Relaxed structures from a DFT study of CO adsorbed on Si(100)-(2×1), with one H on each dimer atom

They can include metastable forms and reference structures, such as a clean host or a free molecule. Learned potentials proposed many of the starting structures, and made any amorphous part.

A slab (CH24OSi56), relaxed in r2SCAN+rVV10 with the first 32 atoms held:
82
Lattice="10.8715 0 0 0 10.8715 0 0 0 27" pbc="T T F"
H 0.806 0.806 5.006
H 6.239 0.804 5
H 1.912 1.912 5.006
H 7.35 1.914 5
H 3.524 3.524 5.006
H 8.957 3.522 5
H 4.63 4.63 5.006
H 10.068 4.632 5
H 0.804 6.239 5
H 6.242 6.242 5.006
H 7.348 7.348 5.006
H 1.914 7.35 5
H 3.522 8.957 5
H 8.959 8.959 5.006
H 4.632 10.068 5
H 10.066 10.066 5.006
Si 0 0 5.928
Si 5.436 0 5.928
Si 2.718 2.718 5.928
Si 8.154 2.718 5.928
Si 0 5.436 5.928
Si 5.436 5.436 5.928
Si 2.718 8.154 5.928
Si 8.154 8.154 5.928
Si 4.077 1.359 7.287
Si 9.513 1.359 7.287
Si 1.359 4.077 7.287
Si 6.795 4.077 7.287
Si 4.077 6.795 7.287
Si 9.513 6.795 7.287
Si 1.359 9.513 7.287
Si 6.795 9.513 7.287
Si 8.131 0.023 8.643
Si 5.459 2.695 8.643
Si 10.849 2.741 8.643
Si 8.177 5.413 8.643
Si 2.695 5.46 8.644
Si 0.025 8.131 8.644
Si 5.412 8.177 8.644
Si 2.741 10.848 8.644
Si 1.359 1.358 9.918
Si 4.078 4.079 9.917
Si 6.793 6.794 9.917
Si 9.515 9.514 9.917
Si 6.794 1.358 10.083
Si 9.514 4.078 10.083
Si 1.363 6.799 10.086
Si 4.074 9.51 10.086
Si 2.718 2.719 11.229
Si 5.434 5.439 11.237
Si 8.154 8.154 11.229
Si 0.003 10.869 11.237
Si 8.154 2.718 11.481
Si 0.003 5.439 11.482
Si 2.719 8.154 11.497
Si 5.434 10.87 11.482
Si 9.588 1.285 12.721
Si 4 1.435 12.721
Si 1.437 4.003 12.721
Si 6.72 4.152 12.721
Si 4.154 6.719 12.738
Si 9.438 6.873 12.721
Si 6.871 9.436 12.72
Si 1.283 9.59 12.738
Si 2.206 0.52 13.943
Si 0.502 2.219 13.939
Si 4.934 3.219 13.94
Si 3.231 4.918 13.943
Si 7.655 5.938 13.939
Si 5.956 7.642 13.943
Si 10.354 8.667 13.943
Si 8.655 10.37 13.94
H 2.584 0.171 15.344
H 0.126 2.598 15.334
H 5.311 2.84 15.334
H 2.852 5.271 15.344
H 8.034 5.562 15.334
H 5.606 8.02 15.344
H 10.706 8.288 15.344
H 8.275 10.746 15.334
C 2.731 8.167 15.683
O 2.744 8.181 16.81
